Relaxed structures from a DFT study of these cases:
- MoO2Cl2 adsorbed on a full inhibitor layer of tris(dimethylamino)(methyl)silane (bound by SiMe(NMe2)3 + H* → SiC5H15N2* + C2H7N; 1.4 per nm²) on amorphous SiO2 with 4.1 OH per nm²
- the reaction O-[C5H15N2Si]* + MoO2Cl2 → O-MoOCl2(O[C5H15N2Si])* at a full inhibitor layer of tris(dimethylamino)(methyl)silane (bound by SiMe(NMe2)3 + H* → SiC5H15N2* + C2H7N; 1.4 per nm²) on amorphous SiO2 with 4.1 OH per nm²
- the reaction O-H* + MoO2Cl2 → O-MoO2Cl* + HCl at a full inhibitor layer of tris(dimethylamino)(methyl)silane (bound by SiMe(NMe2)3 + H* → SiC5H15N2* + C2H7N; 1.4 per nm²) on amorphous SiO2 with 4.1 OH per nm²
- MoO2Cl2 adsorbed on a full inhibitor layer of tris(dimethylamino)(methyl)silane (bound by SiMe(NMe2)3 + H* → SiC5H15N2* + C2H7N; 1.4 per nm²), less one molecule per cell, on amorphous SiO2 with 4.1 OH per nm²
- the reaction O-H* + MoO2Cl2 → O-MoO2Cl* + HCl at a full inhibitor layer of tris(dimethylamino)(methyl)silane (bound by SiMe(NMe2)3 + H* → SiC5H15N2* + C2H7N; 1.4 per nm²), less one molecule per cell, on amorphous SiO2 with 4.1 OH per nm²
- the reaction O-[C5H15N2Si]* + MoO2Cl2 → O-MoOCl2(O[C5H15N2Si])* at a full inhibitor layer of tris(dimethylamino)(methyl)silane (bound by SiMe(NMe2)3 + H* → SiC5H15N2* + C2H7N; 1.4 per nm²), less one molecule per cell, on amorphous SiO2 with 4.1 OH per nm²

They can include metastable forms and reference structures, such as a clean host or a free molecule. Learned potentials proposed many of the starting structures, and made any amorphous part.

A slab (C5Cl2H26MoN2O62Si30), relaxed in r2SCAN+rVV10 with the first 34 atoms held:
128
Lattice="12.0481 0 0 -0.1842 12.0409 0 0 0 27.5" pbc="T T F"
H 6.495 8.504 6
H 1.397 2.37 6.221
H 5.891 4.253 6.189
H 11.44 11.547 6.235
O 0.269 11.591 6.618
O 0.771 2.226 6.933
O 8.161 3.645 7.092
H 10.633 4.226 7.212
Si 6.606 3.958 7.436
Si 6.571 8.685 7.449
Si 0.771 0.764 7.654
O 7.192 10.182 7.743
H 2.94 4.14 7.884
Si 9.444 3.98 8.027
O 5.941 2.668 8.148
O 7.549 7.546 8.092
O 5.076 8.57 8.086
O 2.237 0.405 8.21
O 6.488 5.182 8.481
O 9.145 0.083 8.704
O 11.695 0.874 8.784
O 9.067 5.368 8.81
O 3.884 10.753 8.875
O 9.703 2.679 8.951
Si 7.654 6.183 8.968
Si 7.948 10.878 9
Si 3.326 0.06 9.347
Si 10.2 1.178 9.301
Si 4.285 9.267 9.312
O 8.806 9.659 9.647
O 2.968 8.441 9.835
O 6.863 11.426 10.101
O 5.329 9.28 10.562
O 2.308 11.819 10.685
Si 3.025 4.288 9.323
O 3.039 5.885 9.446
O 4.477 1.158 9.659
Si 5.367 2.51 9.666
O 4.391 3.742 9.993
O 1.811 3.564 10.116
O 7.353 6.418 10.549
Si 2.852 7.012 10.556
O 6.543 2.606 10.792
O 10.348 1.104 10.901
O 1.4 6.762 11.231
Si 9.178 9.498 11.221
O 11.751 3.272 11.538
O 10.629 10.082 11.514
Si 1.321 3.295 11.64
O 4.128 7.024 11.574
O 9.022 7.986 11.719
Si 7.077 11.521 11.699
O 9.047 3.191 11.767
Si 10.463 2.375 11.912
Si 4.964 8.387 11.913
O 7.979 0.863 12.046
Si 7.619 2.44 11.995
Si 7.693 7.089 11.977
Si 1.997 0.271 12.138
O 8.093 10.332 12.116
O 1.968 1.903 12.197
O 0.315 11.802 12.374
O 6.409 7.96 12.499
O 1.771 4.556 12.584
Si 1.179 6.079 12.693
O 5.808 11.406 12.702
Si 11.384 10.622 12.841
O 3.996 9.247 12.875
O 8.069 6.092 13.188
O 11.718 6.012 13.279
O 2.73 11.582 13.261
O 10.715 1.857 13.405
O 0.139 9.333 13.386
O 7.097 2.777 13.489
O 1.903 7.176 13.664
H 7.631 10.07 13.881
O 10.335 11.285 13.897
Si 3.313 10.234 13.966
Si 5.866 11.358 14.348
Si 1.058 8.405 14.355
Si 10.296 0.751 14.512
Si 8.413 6.438 14.746
O 7.128 10.336 14.676
H 3.002 1.856 14.846
O 8.75 1.063 14.855
Si 7.371 1.922 14.871
H 1.429 2.669 14.866
Si 11.486 6.14 14.918
O 2.205 9.449 14.861
O 4.511 10.727 14.935
O 6.224 0.77 14.986
O 8.285 8.05 14.988
O 9.896 5.98 15.15
O 0.009 7.642 15.339
C 2.26 2.338 15.491
O 0.277 5.041 15.698
O 7.399 5.608 15.715
O 11.229 0.949 15.782
H 6.491 5.948 15.769
H 2.725 3.236 15.925
Cl 4.638 7.27 15.88
H 7.334 3.864 16
O 7.277 2.899 16.131
H -0.012 4.212 16.202
N 1.802 1.411 16.513
H 5.26 8.253 16.488
Mo 8.027 9.229 16.478
H 3.625 0.379 16.642
O 8.942 10.631 16.656
H 9.695 2.784 16.88
Si 0.172 1.399 16.999
O 6.461 9.456 17.116
C 2.896 0.867 17.296
N 11.731 3.05 17.375
C 10.305 3.281 17.631
H 10.086 4.353 17.591
H 3.431 1.65 17.854
H 2.536 0.125 18.009
Cl 8.982 7.824 17.98
H 1.56 3.502 18.219
H 0.018 11.264 18.153
C 11.946 0.239 18.413
C 0.502 3.672 18.423
H 0.329 4.751 18.434
H 10.879 0.204 18.647
H 10 2.913 18.62
H 0.435 0.535 19.315
H 0.264 3.277 19.419

A slab (C5ClH25MoN2O62Si30), relaxed in r2SCAN+rVV10 with the first 34 atoms held:
126
Lattice="12.0481 0 0 -0.1842 12.0409 0 0 0 27.5" pbc="T T F"
H 6.495 8.504 6
H 1.397 2.37 6.221
H 5.891 4.253 6.189
H 11.44 11.547 6.235
O 0.269 11.591 6.618
O 0.771 2.226 6.933
O 8.161 3.645 7.092
H 10.633 4.226 7.212
Si 6.606 3.958 7.436
Si 6.571 8.685 7.449
Si 0.771 0.764 7.654
O 7.192 10.182 7.743
H 2.94 4.14 7.884
Si 9.444 3.98 8.027
O 5.941 2.668 8.148
O 7.549 7.546 8.092
O 5.076 8.57 8.086
O 2.237 0.405 8.21
O 6.488 5.182 8.481
O 9.145 0.083 8.704
O 11.695 0.874 8.784
O 9.067 5.368 8.81
O 3.884 10.753 8.875
O 9.703 2.679 8.951
Si 7.654 6.183 8.968
Si 7.948 10.878 9
Si 3.326 0.06 9.347
Si 10.2 1.178 9.301
Si 4.285 9.267 9.312
O 8.806 9.659 9.647
O 2.968 8.441 9.835
O 6.863 11.426 10.101
O 5.329 9.28 10.562
O 2.308 11.819 10.685
Si 3.022 4.286 9.324
O 3.026 5.883 9.447
O 4.475 1.16 9.66
Si 5.367 2.511 9.666
O 4.391 3.745 9.992
O 1.814 3.554 10.119
O 7.349 6.419 10.546
Si 2.847 7.012 10.557
O 6.541 2.61 10.793
O 10.343 1.099 10.901
O 1.398 6.766 11.238
Si 9.18 9.497 11.221
O 11.752 3.262 11.537
O 10.637 10.067 11.518
Si 1.321 3.288 11.644
O 4.128 7.022 11.569
O 9.018 7.984 11.72
Si 7.076 11.519 11.7
O 9.048 3.189 11.765
Si 10.461 2.37 11.913
Si 4.962 8.385 11.909
O 7.97 0.865 12.049
Si 7.619 2.443 11.995
Si 7.69 7.088 11.975
Si 1.996 0.266 12.139
O 8.099 10.335 12.114
O 1.973 1.899 12.207
O 0.311 11.804 12.365
O 6.404 7.954 12.5
O 1.765 4.553 12.585
Si 1.174 6.075 12.697
O 5.809 11.395 12.705
Si 11.39 10.618 12.84
O 4 9.232 12.886
O 8.057 6.086 13.184
O 11.712 6.013 13.28
O 2.721 11.565 13.263
O 10.711 1.853 13.405
O 0.161 9.34 13.389
O 7.101 2.788 13.491
O 1.904 7.162 13.676
H 7.642 10.084 13.894
O 10.342 11.282 13.894
Si 3.317 10.226 13.973
Si 1.064 8.399 14.36
Si 5.87 11.357 14.353
Si 10.291 0.745 14.512
Si 8.404 6.451 14.739
O 7.144 10.359 14.689
O 8.741 1.052 14.841
H 2.977 1.763 14.923
Si 7.369 1.917 14.865
H 1.42 2.609 14.906
Si 11.476 6.142 14.918
O 2.227 9.422 14.875
O 4.514 10.726 14.938
O 6.212 0.779 14.976
O 8.233 8.044 14.983
O 9.884 5.991 15.152
O 0.01 7.639 15.342
C 2.239 2.28 15.548
H 6.452 5.716 15.533
O 0.261 5.033 15.692
O 7.391 5.586 15.697
O 11.211 0.963 15.785
H 2.717 3.183 15.957
H 7.406 3.841 16.019
O 7.276 2.883 16.136
H -0.04 4.216 16.208
Mo 8.09 9.268 16.485
N 1.752 1.397 16.593
O 9.081 10.63 16.591
H 3.532 0.296 16.8
H 9.649 2.791 16.887
Si 0.111 1.409 17.036
O 6.604 9.601 17.205
C 2.814 0.848 17.416
N 11.682 3.07 17.386
C 10.253 3.302 17.633
H 10.031 4.374 17.577
H 3.37 1.636 17.945
Cl 9.06 7.823 17.951
H 2.405 0.163 18.157
H 1.506 3.533 18.237
H -0.13 11.284 18.205
C 0.447 3.694 18.44
C 11.817 0.268 18.451
H 0.264 4.772 18.458
H 9.944 2.948 18.625
H 10.743 0.262 18.651
H 0.284 0.556 19.369
H 0.212 3.291 19.434

A slab (C5Cl2H26MoN2O62Si30), relaxed in r2SCAN+rVV10 with the first 34 atoms held:
128
Lattice="12.0481 0 0 -0.1842 12.0409 0 0 0 27.5" pbc="T T F"
H 6.495 8.504 6
H 1.397 2.37 6.221
H 5.891 4.253 6.189
H 11.44 11.547 6.235
O 0.269 11.591 6.618
O 0.771 2.226 6.933
O 8.161 3.645 7.092
H 10.633 4.226 7.212
Si 6.606 3.958 7.436
Si 6.571 8.685 7.449
Si 0.771 0.764 7.654
O 7.192 10.182 7.743
H 2.94 4.14 7.884
Si 9.444 3.98 8.027
O 5.941 2.668 8.148
O 7.549 7.546 8.092
O 5.076 8.57 8.086
O 2.237 0.405 8.21
O 6.488 5.182 8.481
O 9.145 0.083 8.704
O 11.695 0.874 8.784
O 9.067 5.368 8.81
O 3.884 10.753 8.875
O 9.703 2.679 8.951
Si 7.654 6.183 8.968
Si 7.948 10.878 9
Si 3.326 0.06 9.347
Si 10.2 1.178 9.301
Si 4.285 9.267 9.312
O 8.806 9.659 9.647
O 2.968 8.441 9.835
O 6.863 11.426 10.101
O 5.329 9.28 10.562
O 2.308 11.819 10.685
Si 2.981 4.303 9.326
O 2.991 5.898 9.467
O 4.475 1.168 9.67
Si 5.348 2.537 9.662
O 4.346 3.749 9.979
O 1.769 3.599 10.145
O 7.345 6.426 10.543
Si 2.845 7.026 10.583
O 6.513 2.75 10.789
O 10.355 1.103 10.902
Si 9.203 9.495 11.219
O 1.411 6.799 11.3
O 10.693 10.009 11.489
O 11.737 3.265 11.606
O 4.131 7.041 11.588
Si 1.305 3.316 11.675
O 9.006 7.987 11.743
Si 7.117 11.511 11.712
O 9.063 3.203 11.807
O 7.927 0.926 11.863
Si 10.457 2.348 11.938
Si 4.966 8.408 11.916
Si 7.604 2.486 11.953
Si 7.67 7.095 11.974
Si 2.008 0.303 12.124
O 8.215 10.412 12.103
O 1.985 1.932 12.215
O 0.319 11.834 12.296
O 6.413 8 12.492
O 1.72 4.572 12.639
Si 1.179 6.108 12.756
Si 11.514 10.56 12.761
O 5.932 11.36 12.814
O 4.002 9.28 12.872
O 7.955 6.06 13.183
O 0.399 9.319 13.192
O 11.706 6.136 13.328
O 2.723 11.617 13.258
O 10.713 1.76 13.42
O 7.114 2.727 13.492
O 1.969 7.132 13.756
Si 3.347 10.289 13.958
O 10.587 11.149 13.973
Si 1.176 8.45 14.323
O 8.611 0.6 14.35
Si 10.223 0.575 14.406
Si 5.931 11.322 14.469
Si 7.491 1.714 14.717
Si 8.167 6.408 14.765
Si 11.319 6.468 14.901
O 2.283 9.482 14.89
O 9.735 6.683 15.003
O 7.068 10.305 15.026
O 4.5 10.777 14.954
O 6.211 0.796 15.055
H 7.225 8.518 15.1
O 7.24 7.575 15.344
O 0.043 7.861 15.317
H 2.068 0.374 15.648
O 7.71 5.098 15.659
H 7.644 10.679 15.719
O 10.649 0.992 15.911
H 8.052 3.543 15.9
O 11.876 5.314 15.865
O 8.104 2.549 15.975
H 0.984 2.671 16.074
H 11.278 4.656 16.257
H 7.075 5.342 16.34
H 3.472 0.906 16.582
C 2.478 0.452 16.664
H -0.058 10.951 16.754
H 2.464 3.095 16.949
O 10.339 3.435 17.023
C 1.481 2.623 17.051
H 2.412 11.489 17.068
Mo 9.888 1.856 17.441
H 0.687 9.471 17.388
N 1.622 1.254 17.513
Cl 8.314 11.845 17.483
C -0.003 10.288 17.619
H 0.895 3.22 17.752
H 11.048 9.859 17.773
O 11.2 1.325 18.532
Si 0.712 0.66 18.822
N 0.445 11.014 18.8
Cl 8.394 2.551 19.066
H 1.211 9.344 19.815
C 0.515 10.174 19.98
H 11.583 9.746 20.224
H 1.203 2.435 20.412
C 1.148 1.346 20.478
H 2.122 0.987 20.814
H 0.866 10.741 20.841
H 0.401 1.098 21.235
